Relaxed structures from a DFT study of Al at the Σ9 (114)[1-10] symmetric tilt grain boundary in bcc Mo

They can include metastable forms and reference structures, such as a clean host or a free molecule. Learned potentials proposed many of the starting structures, and made any amorphous part.

A bicrystal and its third vector (AlMo143), relaxed in r2SCAN:
144
Lattice="8.9117 0 0 0 9.4523 0.0094 0 0.0272 27.2403" pbc="T T T"
Mo 1.114 3.702 0.086
Mo 5.57 3.695 0.084
Mo 3.341 8.422 0.086
Mo 7.799 8.422 0.086
Mo 1.114 1.07 0.287
Mo 5.57 1.068 0.277
Mo 3.341 5.791 0.278
Mo 7.8 5.791 0.278
Mo 3.343 3.184 1.466
Mo 7.798 3.184 1.466
Mo 1.114 7.909 1.463
Mo 5.57 7.909 1.462
Mo 3.343 0.621 2.087
Mo 7.798 0.621 2.087
Mo 1.114 5.346 2.095
Mo 5.57 5.346 2.088
Mo 1.114 2.659 2.862
Mo 5.57 2.658 2.863
Mo 3.342 7.383 2.865
Mo 7.799 7.383 2.865
Mo 1.114 0.059 3.556
Mo 5.57 0.059 3.554
Mo 3.343 4.784 3.554
Mo 7.798 4.784 3.554
Mo 1.114 6.855 4.346
Mo 5.57 6.853 4.347
Mo 3.342 2.127 4.35
Mo 7.799 2.127 4.35
Mo 5.57 4.252 5.049
Mo 3.342 8.979 5.048
Mo 7.798 8.979 5.048
Mo 1.114 4.252 5.055
Mo 1.114 1.624 5.813
Mo 5.57 1.621 5.813
Mo 3.343 6.348 5.818
Mo 7.798 6.348 5.818
Mo 3.343 3.734 6.528
Mo 7.798 3.734 6.528
Mo 1.114 8.461 6.529
Mo 5.57 8.464 6.525
Mo 3.339 1.092 7.325
Mo 7.802 1.092 7.325
Mo 1.114 5.812 7.32
Mo 5.57 5.816 7.321
Mo 1.114 3.202 8.044
Mo 5.57 3.206 8.026
Mo 3.341 7.931 8.028
Mo 7.799 7.931 8.028
Mo 1.114 0.579 8.776
Mo 5.57 0.584 8.785
Mo 3.341 5.302 8.793
Mo 7.8 5.302 8.793
Mo 3.335 2.7 9.504
Mo 7.806 2.7 9.504
Mo 1.114 7.423 9.491
Mo 5.57 7.426 9.487
Mo 3.347 0.036 10.284
Mo 7.794 0.036 10.284
Mo 1.114 4.764 10.297
Mo 5.57 4.768 10.289
Mo 1.114 2.147 11.036
Mo 5.57 2.176 10.969
Mo 3.343 6.897 10.988
Mo 7.798 6.897 10.988
Mo 3.344 4.197 11.744
Mo 7.797 4.197 11.744
Mo 1.114 8.924 11.698
Mo 5.57 8.926 11.701
Mo 3.349 1.634 12.373
Mo 7.792 1.634 12.373
Mo 1.114 6.387 12.37
Mo 5.57 6.396 12.362
Al 1.115 1.087 13.712
Mo 5.57 1.073 13.705
Mo 3.345 5.805 13.715
Mo 7.795 5.805 13.715
Mo 5.57 3.697 13.794
Mo 1.114 3.755 13.764
Mo 3.247 8.496 13.915
Mo 7.894 8.496 13.915
Mo 3.35 1.586 15.058
Mo 7.791 1.586 15.058
Mo 1.114 6.313 15.084
Mo 5.57 6.355 15.071
Mo 3.351 4.161 15.684
Mo 7.79 4.161 15.684
Mo 1.114 8.881 15.707
Mo 5.57 8.89 15.71
Mo 1.114 2.112 16.403
Mo 5.57 2.131 16.472
Mo 3.343 6.848 16.463
Mo 7.798 6.848 16.463
Mo 1.114 4.72 17.155
Mo 5.57 4.72 17.151
Mo 3.349 9.449 17.163
Mo 7.792 9.449 17.163
Mo 3.336 2.654 17.943
Mo 7.805 2.654 17.943
Mo 1.114 7.368 17.959
Mo 5.57 7.378 17.957
Mo 5.57 0.534 18.65
Mo 1.114 0.529 18.658
Mo 3.338 5.253 18.65
Mo 7.802 5.253 18.65
Mo 1.114 3.15 19.396
Mo 5.57 3.157 19.413
Mo 3.342 7.884 19.417
Mo 7.799 7.884 19.417
Mo 3.339 1.049 20.125
Mo 7.802 1.049 20.125
Mo 1.114 5.766 20.13
Mo 5.57 5.77 20.125
Mo 3.343 3.687 20.923
Mo 7.797 3.687 20.923
Mo 1.115 8.413 20.918
Mo 5.57 8.419 20.92
Mo 1.114 1.576 21.63
Mo 5.57 1.574 21.631
Mo 3.344 6.301 21.63
Mo 7.797 6.301 21.63
Mo 1.114 4.199 22.377
Mo 5.57 4.199 22.384
Mo 3.341 8.926 22.385
Mo 7.8 8.926 22.385
Mo 3.342 2.078 23.1
Mo 7.799 2.078 23.1
Mo 1.114 6.806 23.104
Mo 5.57 6.805 23.1
Mo 3.343 4.74 23.888
Mo 7.798 4.74 23.888
Mo 1.114 9.466 23.885
Mo 5.57 9.467 23.889
Mo 1.114 2.617 24.596
Mo 5.57 2.616 24.596
Mo 3.342 7.341 24.596
Mo 7.799 7.341 24.596
Mo 3.342 0.588 25.313
Mo 7.798 0.588 25.313
Mo 1.114 5.312 25.308
Mo 5.57 5.313 25.311
Mo 3.342 3.136 25.981
Mo 7.798 3.136 25.981
Mo 1.114 7.863 25.982
Mo 5.57 7.862 25.982
